Relaxed point defects in Zn3BeSe4 (P-43m)

Each is one defect in a periodic cell, named by the atoms that it adds and removes. Nearby atoms may have rearranged, and its site needn't be the most stable one. Unless it was free, the lattice is the bulk crystal's, which may come from another functional.

Tl in place of one Zn atom (Be6Se24TlZn17, charge +1), relaxed in r2SCAN:
48
Lattice="-5.5405 -5.5405 5.5405 -5.5405 5.5405 5.5405 -5.5405 0 -11.0809" pbc="T T T"
Se -6.967 1.202 -6.747
Zn -8.261 -2.738 -5.587
Be -5.515 -0.042 -5.493
Zn -8.357 2.803 -5.496
Se -9.647 -4.344 -4.334
Se -6.851 -1.33 -4.202
Se -9.78 1.308 -4.214
Se -4.224 1.301 -4.219
Tl -11.075 -2.774 -2.773
Zn -2.769 -0.024 -2.77
Zn -8.253 0.06 -2.788
Zn -11.078 2.782 -2.77
Zn -5.524 -2.763 -2.742
Se -4.227 -1.305 -1.304
Se -12.378 1.308 -1.327
Se -6.833 1.337 -1.303
Se -9.771 4.222 -1.305
Se -9.649 -1.21 -1.201
Be -11.09 0.048 0.049
Be -5.539 -0.002 -0.001
Zn -8.304 2.774 0.006
Zn -8.258 -2.815 0.062
Se -12.375 -1.325 1.31
Se -6.846 -1.302 1.328
Se -9.763 1.337 1.332
Se -4.232 1.311 1.311
Se -6.852 4.234 1.304
Zn -2.814 -0.055 2.725
Zn -5.551 2.775 2.739
Zn -11.058 -2.772 2.771
Zn -5.553 -2.771 2.77
Zn -13.799 -0.058 2.819
Zn -8.309 0.008 2.77
Se -6.851 -4.24 4.218
Se -9.771 -1.301 4.215
Se -4.242 -1.322 4.233
Se -12.383 1.312 4.23
Se -6.854 1.338 4.208
Se -4.23 4.211 4.203
Zn -8.358 -2.817 5.477
Be -11.08 -0.002 5.544
Be -5.53 0.049 5.493
Zn -8.314 2.775 5.531
Be -5.565 5.497 5.495
Se -6.97 -1.211 6.743
Se -9.783 1.337 6.843
Se -6.847 4.22 6.847
Zn -8.366 0.059 8.329

Tl in place of one Zn atom (Be6Se24TlZn17, charge -1), loosely relaxed in r2SCAN:
48
Lattice="-5.5405 -5.5405 5.5405 -5.5405 5.5405 5.5405 -5.5405 0 -11.0809" pbc="T T T"
Zn -8.3 -0.049 -8.284
Se -6.943 1.161 -6.719
Zn -8.293 -2.79 -5.588
Zn -8.296 2.77 -5.558
Be -5.614 -0.062 -5.475
Se -9.772 1.319 -4.247
Se -4.223 1.262 -4.221
Se -6.926 -1.353 -4.148
Tl -10.74 -2.847 -2.922
Zn -13.854 0.028 -2.761
Zn -2.766 -0.031 -2.765
Zn -11.048 2.773 -2.811
Zn -5.597 -2.736 -2.674
Zn -8.33 0.062 -2.723
Se -12.326 1.34 -1.364
Se -4.237 -1.302 -1.282
Se -6.818 1.358 -1.294
Se -9.793 4.229 -1.301
Se -9.607 -1.028 -1.008
Be -5.537 0.006 0.008
Zn -8.341 2.769 -0.003
Zn -8.321 -2.738 0.068
Be -11.071 0.106 0.106
Se -14.94 0.819 0.858
Se -12.322 -1.377 1.322
Se -4.173 1.264 1.271
Se -6.864 4.231 1.277
Se -6.829 -1.293 1.365
Se -9.799 1.424 1.419
Zn -5.539 2.705 2.627
Zn -11.028 -2.794 2.764
Zn -5.554 -2.77 2.801
Zn -13.815 -0.093 2.775
Zn -8.328 0.026 2.767
Se -4.225 4.086 4.067
Se -6.856 -4.257 4.223
Se -9.791 -1.287 4.205
Se -6.861 1.374 4.163
Se -4.258 -1.328 4.25
Se -12.456 1.314 4.255
Be -5.517 5.394 5.399
Zn -8.315 -2.745 5.505
Be -11.104 0.022 5.537
Be -5.594 0.063 5.49
Zn -8.319 2.756 5.548
Se -6.997 -1.127 6.684
Se -6.846 4.211 6.825
Se -9.808 1.344 6.861

Tl in place of one Zn atom (Be6Se24TlZn17, atomic moments summing to 0.7 μB), loosely relaxed in r2SCAN:
48
Lattice="-5.5405 -5.5405 5.5405 -5.5405 5.5405 5.5405 -5.5405 0 -11.0809" pbc="T T T"
Se -6.991 1.117 -6.681
Zn -8.283 -2.781 -5.574
Be -5.557 -0.072 -5.466
Zn -8.335 2.761 -5.512
Se -9.622 -4.432 -4.406
Se -6.878 -1.365 -4.165
Se -9.793 1.31 -4.207
Se -4.222 1.29 -4.225
Se -12.381 4.225 -4.237
Tl -11.068 -2.775 -2.772
Zn -2.769 -0.02 -2.77
Zn -8.271 0.058 -2.765
Zn -11.078 2.782 -2.771
Zn -5.553 -2.769 -2.699
Se -4.23 -1.303 -1.293
Se -12.364 1.309 -1.335
Se -6.813 1.354 -1.302
Se -9.779 4.226 -1.302
Se -9.616 -1.125 -1.124
Be -5.529 0.009 0.008
Zn -8.311 2.776 -0.003
Zn -8.282 -2.771 0.059
Be -11.064 0.069 0.066
Se -12.362 -1.34 1.296
Se -6.832 -1.292 1.348
Se -4.193 1.304 1.296
Se -6.849 4.237 1.295
Se -9.771 1.379 1.366
Zn -5.524 2.766 2.697
Zn -11.051 -2.772 2.753
Zn -5.56 -2.77 2.79
Zn -13.818 -0.067 2.779
Zn -2.797 -0.062 2.763
Zn -8.31 0.026 2.771
Se -6.854 -4.25 4.224
Se -9.786 -1.29 4.196
Se -4.254 -1.336 4.247
Se -12.424 1.305 4.244
Se -6.847 1.378 4.176
Se -4.204 4.173 4.165
Zn -8.335 -2.771 5.479
Be -11.092 0.01 5.536
Be -5.557 0.068 5.479
Zn -8.308 2.775 5.542
Be -5.524 5.466 5.466
Se -6.999 -1.132 6.67
Se -9.802 1.352 6.845
Zn -8.345 0.052 8.307

Bi in place of one Se atom (Be6BiSe23Zn18, charge +3, atomic moments summing to 1.4 μB), loosely relaxed in r2SCAN:
48
Lattice="-5.5405 -5.5405 5.5405 -5.5405 5.5405 5.5405 -5.5405 0 -11.0809" pbc="T T T"
Se -6.846 1.295 -6.852
Zn -8.027 -2.481 -5.772
Be -11.074 0.054 -5.532
Be -5.493 0.055 -5.51
Zn -8.313 2.718 -5.5
Bi -10.184 -4.073 -4.644
Se -6.788 -1.25 -4.184
Se -9.75 1.289 -4.215
Se -4.208 1.364 -4.218
Zn -2.905 -0.159 -2.908
Zn -11.034 2.719 -2.779
Zn -8.287 0.039 -2.746
Zn -11.316 -2.474 -2.498
Se -9.72 -1.254 -1.257
Se -4.217 -1.309 -1.285
Se -12.376 1.297 -1.3
Se -6.843 1.338 -1.304
Se -9.799 4.241 -1.32
Zn -8.289 -2.745 0.036
Be -5.555 0.008 -0.012
Zn -8.301 2.77 0.009
Be -11.039 0.052 0.055
Se -12.393 -1.309 1.282
Se -6.844 -1.294 1.322
Se -9.74 1.336 1.33
Se -4.222 1.292 1.28
Se -6.825 4.235 1.315
Zn -5.493 -2.724 2.705
Zn -2.763 0.047 2.722
Zn -5.576 2.677 2.704
Zn -11.07 -2.761 2.797
Zn -8.301 0.004 2.772
Zn -11.029 2.77 2.766
Zn -13.501 -0.319 3.114
Se -9.76 -1.294 4.223
Se -4.234 -1.259 4.205
Se -6.852 1.306 4.231
Se -4.198 4.108 4.162
Se -12.347 1.37 4.274
Se -6.666 -4.184 4.41
Be -5.876 4.963 5.206
Zn -8.373 2.679 5.508
Zn -8.381 -2.728 5.578
Be -11.053 0.004 5.555
Se -6.885 -1.255 6.84
Se -9.783 1.291 6.877
Se -6.917 4.11 6.886
Zn -8.341 0.046 8.335

Bi in place of one Se atom (Be6BiSe23Zn18, charge +2, atomic moments summing to 2.2 μB), relaxed in r2SCAN:
48
Lattice="-5.5405 -5.5405 5.5405 -5.5405 5.5405 5.5405 -5.5405 0 -11.0809" pbc="T T T"
Se -6.875 1.297 -6.844
Zn -8.064 -2.52 -5.753
Be -11.079 0.022 -5.538
Be -5.509 0.043 -5.524
Zn -8.346 2.753 -5.514
Bi -9.789 -4.255 -4.253
Se -6.801 -1.263 -4.191
Se -9.763 1.29 -4.221
Se -4.222 1.344 -4.24
Zn -8.292 0.035 -2.753
Zn -2.82 -0.039 -2.825
Zn -11.052 2.756 -2.807
Zn -11.293 -2.517 -2.524
Se -9.727 -1.26 -1.261
Se -4.222 -1.307 -1.306
Se -12.375 1.297 -1.329
Se -6.84 1.329 -1.312
Se -9.793 4.211 -1.298
Zn -8.287 -2.751 0.04
Be -11.051 0.045 0.042
Be -5.548 -0.005 -0.01
Zn -8.288 2.75 0.017
Se -12.376 -1.331 1.284
Se -6.839 -1.299 1.326
Se -9.753 1.328 1.332
Se -4.237 1.301 1.294
Se -6.851 4.229 1.308
Zn -5.539 -2.783 2.731
Zn -2.795 0.025 2.739
Zn -5.576 2.721 2.718
Zn -11.052 -2.772 2.793
Zn -8.302 -0.006 2.776
Zn -11.038 2.772 2.779
Zn -13.599 -0.224 3.019
Se -6.894 -4.228 4.183
Se -9.759 -1.304 4.23
Se -4.253 -1.306 4.208
Se -6.845 1.307 4.228
Se -4.23 4.192 4.189
Se -12.348 1.353 4.278
Be -5.839 5.254 5.242
Zn -8.353 -2.788 5.531
Zn -8.35 2.72 5.497
Be -11.056 -0.016 5.56
Se -6.873 -1.309 6.823
Se -9.769 1.304 6.854
Se -6.893 4.193 6.852
Zn -8.33 0.02 8.292

Bi in place of one Se atom (Be12BiSe47Zn36, charge -1), relaxed in r2SCAN:
96
Lattice="5.5405 11.0809 5.5405 5.5405 5.5405 -11.0809 -5.5405 11.0809 -5.5405" pbc="T T T"
Zn 2.767 11.089 -13.851
Zn 0.008 13.872 -13.837
Zn 2.817 16.616 -13.783
Se 1.312 15.285 -12.343
Se 4.279 17.937 -12.34
Zn 2.798 8.316 -11.072
Be 5.533 11.09 -11.086
Zn 2.765 13.837 -11.069
Be -0.007 16.612 -11.071
Be 5.557 16.622 -11.061
Zn 2.774 19.396 -11.096
Be 5.544 22.172 -11.074
Se 4.193 9.825 -9.764
Se 1.305 12.389 -9.78
Se 6.851 12.397 -9.768
Se -1.317 15.298 -9.765
Se 4.232 15.305 -9.762
Se 1.319 17.938 -9.775
Se 4.231 20.858 -9.762
Se 6.854 23.49 -9.765
Zn 2.798 5.554 -8.301
Zn -2.762 11.095 -8.279
Zn 2.742 11.096 -8.305
Zn 8.305 11.078 -8.311
Zn 0.014 13.847 -8.328
Zn 5.532 13.842 -8.301
Zn 2.782 16.629 -8.32
Zn 8.286 16.61 -8.33
Zn 0.008 19.392 -8.316
Zn 5.548 19.398 -8.314
Zn 2.772 22.163 -8.303
Zn 5.505 8.384 -8.237
Se 1.313 9.761 -6.856
Se -1.257 12.395 -6.875
Se 1.33 15.312 -6.865
Se 4.246 17.936 -6.855
Se 6.857 20.849 -6.855
Se 4.201 6.856 -6.798
Se 6.851 9.829 -6.793
Se 4.219 12.397 -6.838
Se 6.846 15.295 -6.85
Se 1.315 20.854 -6.849
Se 4.228 23.473 -6.85
Zn -2.699 13.927 -5.575
Be 10.978 16.505 -5.64
Zn -2.76 8.342 -5.523
Zn 2.75 8.309 -5.524
Be 0.007 11.07 -5.54
Be 5.531 11.097 -5.503
Zn 8.277 13.81 -5.531
Zn 2.761 13.852 -5.53
Be 0.034 16.636 -5.548
Be 5.552 16.618 -5.536
Zn 2.799 19.409 -5.548
Be 5.542 22.157 -5.543
Bi -4.255 12.394 -4.255
Se 1.35 17.933 -4.255
Se 1.299 6.849 -4.232
Se -1.272 9.754 -4.217
Se 4.216 9.771 -4.208
Se 1.304 12.4 -4.219
Se 6.825 12.395 -4.19
Se 4.228 15.315 -4.222
Se 9.715 15.252 -4.232
Se -1.258 15.371 -4.228
Se 6.866 17.933 -4.228
Se 4.235 20.856 -4.223
Zn 2.773 5.554 -2.795
Zn 0.008 8.3 -2.774
Zn 2.759 11.089 -2.758
Zn -0.019 13.857 -2.766
Zn 2.776 16.627 -2.76
Zn 0.01 19.35 -2.803
Zn 5.544 19.383 -2.774
Zn 0.007 2.776 -2.745
Zn 5.53 13.869 -2.741
Se 1.305 20.794 -1.365
Se 1.311 4.281 -1.345
Se -1.317 6.859 -1.317
Se 4.24 6.857 -1.319
Se 1.316 9.767 -1.306
Se 4.223 12.395 -1.294
Se 1.314 15.318 -1.307
Se 6.853 15.316 -1.304
Se -1.312 17.93 -1.311
Se 4.227 17.938 -1.305
Zn 2.776 8.304 -0.007
Be 5.54 11.075 0.014
Zn 8.3 13.842 0.006
Zn 2.764 13.857 0.008
Be 5.534 16.619 0.005
Se 4.227 9.755 1.31
Se 1.311 12.394 1.311
Se 6.849 12.389 1.327
Se 4.222 15.31 1.318
Se 4.183 12.377 4.182

Bi in place of one Se atom (Be12BiSe47Zn36, charge +1, atomic moments summing to 1.5 μB), relaxed in r2SCAN:
96
Lattice="5.5405 11.0809 5.5405 5.5405 5.5405 -11.0809 -5.5405 11.0809 -5.5405" pbc="T T T"
Bi 1.261 17.887 -15.359
Zn 2.773 11.08 -13.844
Se 1.306 15.321 -12.402
Se 4.233 23.477 -12.384
Be 0.001 11.088 -11.077
Be 5.552 11.088 -11.066
Zn 2.782 13.851 -11.077
Be 0.01 16.633 -11.065
Be 5.549 22.168 -11.07
Zn 2.778 19.41 -11.025
Se 4.221 9.764 -9.769
Se 1.315 12.4 -9.774
Se -1.31 15.311 -9.774
Se 4.227 15.315 -9.773
Se 1.312 17.938 -9.762
Se 6.849 17.952 -9.771
Se 6.86 23.481 -9.759
Se 4.237 20.877 -9.745
Zn 2.754 11.102 -8.292
Zn 5.52 13.849 -8.308
Zn 0.016 13.864 -8.325
Zn 2.782 16.626 -8.314
Zn 5.543 19.397 -8.299
Zn 2.768 22.181 -8.29
Zn 5.527 24.926 -8.327
Zn 5.448 8.516 -8.095
Se 1.308 9.769 -6.851
Se -1.312 12.387 -6.855
Se 1.32 15.309 -6.862
Se 6.835 15.303 -6.865
Se 4.236 17.935 -6.853
Se 1.312 20.854 -6.854
Se 4.221 6.846 -6.85
Se 6.895 9.85 -6.772
Se 4.226 12.391 -6.843
Se 6.854 20.862 -6.844
Se 4.236 23.49 -6.84
Be 10.894 16.468 -5.719
Zn 8.25 13.81 -5.561
Zn -2.558 14.056 -5.625
Be 0.052 16.654 -5.557
Zn 2.792 19.412 -5.556
Zn 8.289 19.378 -5.55
Be 0.003 5.547 -5.535
Zn 2.754 8.324 -5.52
Be 0.016 11.09 -5.53
Be 5.519 11.112 -5.488
Zn 2.772 13.856 -5.54
Be 5.536 16.615 -5.544
Se 1.307 6.857 -4.22
Se -1.321 9.778 -4.235
Se 4.216 9.769 -4.216
Se 1.316 12.399 -4.229
Se 6.831 12.401 -4.196
Se 4.226 15.314 -4.227
Se 9.702 15.263 -4.246
Se -1.231 15.391 -4.185
Se 1.347 17.944 -4.249
Se 6.841 17.938 -4.231
Se 4.233 20.864 -4.226
Zn 2.789 5.56 -2.782
Zn 0.006 8.312 -2.757
Zn 5.539 8.315 -2.765
Zn 2.767 11.09 -2.756
Zn 0.057 13.87 -2.76
Zn 5.526 13.871 -2.75
Zn 2.789 16.64 -2.77
Zn 8.287 16.618 -2.79
Zn -0.02 19.347 -2.825
Zn 5.531 19.392 -2.773
Zn 2.747 22.161 -2.79
Zn -2.574 11.039 -2.579
Se 1.291 20.807 -1.375
Se 1.311 4.225 -1.315
Se -1.301 6.848 -1.303
Se 4.237 6.85 -1.311
Se 1.311 9.776 -1.31
Se 4.227 12.397 -1.303
Se 1.337 15.336 -1.299
Se 6.852 15.321 -1.304
Se 4.237 17.948 -1.298
Se -1.234 12.452 -1.234
Zn 2.774 8.309 -0.016
Be 0.032 11.08 0.034
Be 5.535 11.074 -0.004
Zn 2.782 13.857 0.007
Zn 8.302 13.851 -0.001
Zn 2.748 19.388 -0.01
Se 1.308 6.864 1.309
Se 4.219 9.763 1.299
Se 6.843 12.395 1.305
Se 4.234 15.324 1.319
Zn 2.723 11.059 2.722
Zn 2.772 5.588 2.773
Zn 5.528 13.839 2.752
Se 4.158 12.384 4.16

Bi in place of one Se atom (Be12BiSe47Zn36, atomic moments summing to 0.7 μB), relaxed in r2SCAN:
96
Lattice="5.5405 11.0809 5.5405 5.5405 5.5405 -11.0809 -5.5405 11.0809 -5.5405" pbc="T T T"
Bi 1.277 17.875 -15.302
Zn 0.012 13.858 -13.851
Zn 2.763 11.085 -13.848
Se 1.334 15.298 -12.384
Se 4.231 23.474 -12.384
Se 4.291 17.934 -12.328
Be 5.527 11.102 -11.075
Zn 2.772 13.843 -11.079
Be 0.02 16.626 -11.097
Zn 2.774 19.386 -11.083
Be 5.544 22.164 -11.07
Be 5.568 16.617 -11.047
Se 4.164 9.842 -9.79
Se 1.286 12.409 -9.771
Se 6.849 12.397 -9.765
Se -1.305 15.309 -9.784
Se 4.229 15.303 -9.765
Se 1.311 17.938 -9.772
Se 6.851 17.945 -9.763
Se 4.224 20.857 -9.766
Zn 2.784 5.547 -8.329
Zn 5.512 8.517 -8.28
Zn 2.737 11.125 -8.302
Zn 8.298 11.104 -8.288
Zn -0.017 13.849 -8.312
Zn 5.523 13.843 -8.301
Zn 2.77 16.618 -8.321
Zn 8.279 16.614 -8.332
Zn 5.528 19.394 -8.31
Zn 2.763 22.16 -8.307
Se 4.26 6.872 -6.885
Se 1.317 9.772 -6.86
Se 1.312 15.303 -6.861
Se 6.841 15.298 -6.857
Se 4.23 17.927 -6.856
Se 1.31 20.848 -6.851
Se 6.845 20.853 -6.857
Se 4.231 23.473 -6.86
Se 6.861 9.838 -6.781
Se -1.328 12.385 -6.824
Se 4.218 12.397 -6.834
Zn 2.786 8.309 -5.563
Zn -2.627 14.044 -5.581
Zn 2.791 19.405 -5.551
Zn 8.309 19.389 -5.55
Zn 2.776 24.928 -5.554
Be 0.015 5.536 -5.536
Zn -2.763 8.309 -5.542
Be 0.018 11.058 -5.52
Be 5.525 11.104 -5.492
Zn 8.265 13.81 -5.545
Zn 2.759 13.851 -5.529
Be 0.045 16.64 -5.543
Be 5.541 16.612 -5.541
Be 5.535 22.163 -5.543
Se 1.348 6.836 -4.241
Se -1.241 9.705 -4.23
Se 4.214 9.767 -4.215
Se 1.31 12.395 -4.214
Se 6.826 12.398 -4.193
Se 4.226 15.308 -4.225
Se 9.718 15.252 -4.242
Se -1.237 15.38 -4.171
Se 1.349 17.932 -4.247
Se 6.852 17.933 -4.237
Se 4.229 20.861 -4.222
Zn 2.796 5.54 -2.787
Zn 0.053 8.276 -2.766
Zn 5.534 8.309 -2.77
Zn 2.766 11.084 -2.752
Zn 2.788 16.626 -2.762
Zn -0.008 19.344 -2.813
Zn 5.544 19.389 -2.778
Zn 2.747 22.16 -2.766
Zn -2.611 11.036 -2.719
Zn 0.026 13.846 -2.728
Zn 5.53 13.867 -2.745
Se 1.301 20.785 -1.37
Se 1.305 4.25 -1.325
Se 4.24 6.844 -1.308
Se -1.307 6.86 -1.32
Se 1.32 9.763 -1.301
Se 4.227 12.396 -1.297
Se 1.332 15.325 -1.296
Se 6.866 15.321 -1.315
Se 4.245 17.933 -1.308
Zn 2.776 8.302 -0.004
Be 5.538 11.073 0.007
Zn 2.777 13.857 0.018
Se 4.221 9.759 1.309
Se 6.852 12.398 1.308
Se 4.235 15.319 1.322
Se 1.317 17.939 1.312
Zn 5.531 13.84 2.772
Se 4.181 12.379 4.181
Be 5.414 10.939 5.404

As in place of one Se atom (AsBe6Se23Zn18, charge +1, atomic moments summing to 1.2 μB), relaxed in r2SCAN:
48
Lattice="-5.5405 -5.5405 5.5405 -5.5405 5.5405 5.5405 -5.5405 0 -11.0809" pbc="T T T"
Se -6.844 1.305 -6.874
Se -9.782 -1.345 -6.828
Zn -8.326 2.782 -5.559
Zn -8.261 -2.725 -5.514
Be -11.074 0.008 -5.531
Be -5.536 0.025 -5.545
As -9.847 -4.289 -4.297
Se -12.367 -1.342 -4.24
Se -6.832 -1.288 -4.209
Se -9.762 1.321 -4.226
Se -4.242 1.34 -4.237
Zn -13.846 -0.029 -2.764
Zn -8.299 0.031 -2.762
Zn -2.801 -0.002 -2.793
Zn -11.094 2.78 -2.792
Zn -11.043 -2.726 -2.719
Se -9.743 -1.284 -1.289
Se -4.221 -1.31 -1.31
Se -12.408 1.311 -1.296
Se -6.843 1.329 -1.31
Se -9.784 4.253 -1.336
Zn -8.293 -2.756 0.022
Be -11.073 0.024 0.01
Be -5.537 -0.006 -0.002
Zn -8.294 2.783 -0.007
Se -12.413 -1.284 1.299
Se -6.835 -1.309 1.325
Se -9.758 1.331 1.306
Se -4.219 1.291 1.318
Se -6.857 4.237 1.311
Zn -5.562 2.734 2.74
Zn -5.544 -2.799 2.762
Zn -11.08 -2.747 2.783
Zn -13.81 0.031 2.814
Zn -8.303 0.003 2.765
Zn -2.768 -0.032 2.764
Zn -11.053 2.777 2.774
Se -6.877 -4.24 4.2
Se -9.757 -1.305 4.231
Se -12.371 1.337 4.246
Se -6.847 1.297 4.231
Se -4.246 4.198 4.191
Zn -8.317 -2.794 5.529
Be -11.071 -0.011 5.55
Zn -8.334 2.731 5.517
Be -5.595 5.485 5.476
Se -6.885 4.198 6.833
Se -9.754 1.288 6.862

As in place of one Se atom (AsBe12Se47Zn36, charge -1), relaxed in r2SCAN:
96
Lattice="5.5405 11.0809 5.5405 5.5405 5.5405 -11.0809 -5.5405 11.0809 -5.5405" pbc="T T T"
Zn 2.704 16.695 -13.914
Zn 0.006 13.876 -13.841
Se 1.32 15.308 -12.379
Zn 2.802 8.317 -11.076
Zn 2.758 13.846 -11.089
Be -0.005 16.61 -11.084
Zn 2.772 19.393 -11.106
Se 4.225 9.786 -9.761
Se 1.306 12.39 -9.774
Se -1.319 15.307 -9.764
Se 4.233 15.302 -9.773
Se 1.314 17.935 -9.773
Se 4.228 20.852 -9.768
Zn 5.605 8.252 -8.37
Zn 2.803 5.55 -8.303
Zn -2.763 11.091 -8.276
Zn 2.767 11.078 -8.322
Zn -0.008 13.84 -8.314
Zn 5.533 13.842 -8.31
Zn 2.773 16.619 -8.321
Zn 5.542 19.39 -8.314
Zn 2.773 22.166 -8.314
Se 1.317 9.766 -6.86
Se 6.842 9.775 -6.851
Se -1.289 12.4 -6.851
Se 1.313 15.316 -6.865
Se 6.851 15.306 -6.858
Se 4.233 17.931 -6.853
Se 1.314 20.849 -6.855
Se 6.856 20.846 -6.855
Se 4.233 23.471 -6.853
Se 4.229 6.859 -6.831
Se 4.222 12.391 -6.841
Zn -2.76 8.337 -5.535
Zn 2.767 8.3 -5.549
Be -5.513 11.095 -5.512
Be -0.003 11.069 -5.545
Be 5.545 11.072 -5.54
Zn -2.831 13.792 -5.476
Zn 8.307 13.846 -5.534
Zn 2.759 13.852 -5.543
Be 0 16.612 -5.536
Be 5.548 16.619 -5.537
Zn 2.778 19.395 -5.537
Be 5.542 22.155 -5.541
Zn 2.769 24.925 -5.537
As -4.252 12.381 -4.252
Se 1.308 6.85 -4.234
Se -1.299 9.769 -4.219
Se 4.217 9.776 -4.227
Se 1.308 12.395 -4.227
Se 6.84 12.392 -4.223
Se -1.311 15.315 -4.24
Se 4.226 15.309 -4.226
Se 9.754 15.293 -4.233
Se 1.318 17.933 -4.243
Se 6.863 17.932 -4.231
Se 4.228 20.855 -4.22
Zn -2.773 5.547 -2.772
Zn 2.759 5.536 -2.772
Zn -0.008 8.307 -2.783
Zn 5.538 8.311 -2.782
Zn 2.76 11.079 -2.767
Zn -0.025 13.853 -2.769
Zn 5.544 13.854 -2.764
Zn -2.772 16.608 -2.773
Zn 2.766 16.625 -2.767
Zn 0.009 19.385 -2.775
Zn 5.543 19.384 -2.772
Zn 0.005 2.776 -2.739
Se 1.319 4.247 -1.315
Se 4.24 6.85 -1.319
Se -1.313 6.855 -1.314
Se 1.308 9.762 -1.309
Se -1.309 12.381 -1.31
Se 4.229 12.391 -1.309
Se 1.313 15.311 -1.312
Se 6.86 15.314 -1.312
Se -1.312 17.933 -1.313
Se 4.228 17.93 -1.308
Se 1.308 20.833 -1.328
Be -0.006 5.533 -0.005
Zn 2.772 8.302 -0.007
Be -0.004 11.085 -0.004
Be 5.544 11.078 0.008
Zn 2.768 13.85 0.001
Be 0.003 16.625 0.003
Be 5.54 16.615 0.002
Se 1.309 6.855 1.308
Se 4.224 9.765 1.311
Se 1.311 12.388 1.31
Se 6.85 12.392 1.322
Se 4.227 15.306 1.316
Se 1.311 17.945 1.311
Zn 2.775 11.097 2.775
Se 4.224 12.387 4.224

As in place of one Se atom (AsBe12Se47Zn36, atomic moments summing to 0.6 μB), relaxed in r2SCAN:
96
Lattice="5.5405 11.0809 5.5405 5.5405 5.5405 -11.0809 -5.5405 11.0809 -5.5405" pbc="T T T"
As 1.277 17.866 -15.31
Zn 0.002 13.854 -13.849
Se 1.325 15.305 -12.395
Se 4.234 23.479 -12.384
Zn 2.78 8.309 -11.091
Be 5.53 11.095 -11.078
Zn 2.766 13.846 -11.073
Be 0.02 16.628 -11.1
Be 5.54 16.614 -11.074
Zn 2.78 19.387 -11.098
Be 5.544 22.163 -11.072
Se 4.207 9.799 -9.778
Se 1.288 12.399 -9.753
Se 6.848 12.394 -9.76
Se -1.312 15.313 -9.782
Se 4.224 15.305 -9.759
Se 1.312 17.94 -9.771
Se 6.845 17.932 -9.771
Se 4.227 20.847 -9.769
Zn 5.614 8.371 -8.384
Zn 2.784 5.544 -8.326
Zn 2.755 11.091 -8.3
Zn 8.311 11.094 -8.291
Zn 5.526 13.843 -8.302
Zn -0.032 13.856 -8.297
Zn 2.763 16.62 -8.311
Zn 8.295 16.622 -8.314
Zn 5.532 19.386 -8.308
Zn 2.768 22.159 -8.314
Zn 8.302 22.163 -8.307
Se 4.273 6.868 -6.899
Se 1.311 9.766 -6.854
Se 1.309 15.3 -6.85
Se 6.846 15.301 -6.854
Se 1.31 20.847 -6.855
Se 6.846 20.849 -6.851
Se 4.229 23.47 -6.855
Se 6.856 9.79 -6.835
Se -1.351 12.388 -6.81
Se 4.221 12.39 -6.84
Se 4.228 17.926 -6.849
Zn 2.79 8.307 -5.564
Be 0.013 5.531 -5.543
Be -0.001 11.064 -5.521
Be 5.535 11.082 -5.526
Zn 2.762 13.843 -5.528
Zn 8.298 13.842 -5.537
Zn -2.787 13.884 -5.466
Be 0.014 16.621 -5.535
Be 5.545 16.614 -5.538
Zn 2.773 19.389 -5.547
Be 5.534 22.16 -5.536
Se 1.338 6.838 -4.237
Se -1.297 9.748 -4.222
Se 4.221 9.764 -4.225
Se 1.304 12.391 -4.217
Se 6.844 12.392 -4.219
Se -1.297 15.327 -4.201
Se 4.227 15.307 -4.228
Se 9.758 15.292 -4.234
Se 1.32 17.93 -4.23
Se 6.855 17.935 -4.236
Se 4.223 20.851 -4.225
Zn 2.784 5.537 -2.762
Zn 0.021 8.301 -2.781
Zn 5.532 8.307 -2.768
Zn -2.784 11.113 -2.821
Zn 2.765 11.078 -2.763
Zn 5.528 13.847 -2.764
Zn 2.776 16.619 -2.766
Zn -0.001 19.385 -2.78
Zn 5.542 19.386 -2.779
Zn 2.754 22.16 -2.768
Zn -0.001 13.847 -2.741
Se 1.304 4.225 -1.301
Se 4.231 6.848 -1.298
Se -1.311 6.861 -1.318
Se 1.315 9.763 -1.308
Se -1.305 12.37 -1.305
Se 4.227 12.388 -1.303
Se 1.319 15.314 -1.302
Se 6.861 15.31 -1.326
Se 4.24 17.925 -1.313
Se 1.315 20.829 -1.329
Zn 2.763 8.307 0.01
Be 5.539 11.072 0.005
Zn 2.772 13.849 0.011
Zn 8.31 13.845 -0.01
Zn 2.779 19.389 -0.009
Be -0.002 22.145 -0.011
Se 4.221 9.768 1.315
Se 6.846 12.398 1.31
Se 4.23 15.316 1.315
Se 1.316 17.938 1.313
Zn 5.523 13.842 2.777
Se 4.213 12.379 4.214

Ag in place of one Zn atom (AgBe6Se24Zn17, charge -1), relaxed in r2SCAN:
48
Lattice="-5.5405 -5.5405 5.5405 -5.5405 5.5405 5.5405 -5.5405 0 -11.0809" pbc="T T T"
Zn -8.297 -0.026 -8.281
Se -6.901 1.209 -6.765
Be -11.037 5.499 -5.578
Zn -8.322 -2.811 -5.54
Be -5.584 -0.038 -5.503
Zn -8.296 2.731 -5.543
Se -9.718 -4.335 -4.318
Se -6.882 -1.35 -4.183
Se -9.778 1.313 -4.218
Se -4.226 1.301 -4.227
Ag -11.073 -2.769 -2.769
Zn -2.769 0.007 -2.771
Zn -11.076 2.769 -2.771
Zn -5.561 -2.771 -2.727
Zn -8.324 0.004 -2.74
Se -4.228 -1.304 -1.305
Se -12.379 1.314 -1.323
Se -6.831 1.334 -1.308
Se -9.775 4.226 -1.302
Se -9.712 -1.217 -1.209
Zn -8.321 -2.745 0.007
Be -11.054 0.032 0.026
Be -5.53 0.014 0.009
Zn -8.311 2.777 -0.008
Se -12.376 -1.327 1.303
Se -6.842 -1.297 1.331
Se -4.194 1.304 1.307
Se -9.766 1.36 1.349
Se -6.85 4.237 1.304
Zn -13.861 -0.027 2.739
Zn -5.516 2.768 2.727
Zn -11.068 -2.765 2.756
Zn -5.545 -2.763 2.787
Zn -8.31 0.019 2.77
Se -6.85 -4.238 4.227
Se -9.776 -1.297 4.212
Se -4.24 -1.326 4.239
Se -12.425 1.304 4.235
Se -6.853 1.359 4.192
Se -4.195 4.19 4.183
Zn -8.297 -2.746 5.533
Be -11.088 0.016 5.533
Be -5.565 0.03 5.516
Zn -8.307 2.777 5.546
Se -6.904 -1.221 6.751
Se -6.843 4.223 6.845
Se -9.783 1.335 6.851
Zn -8.29 0.002 8.281
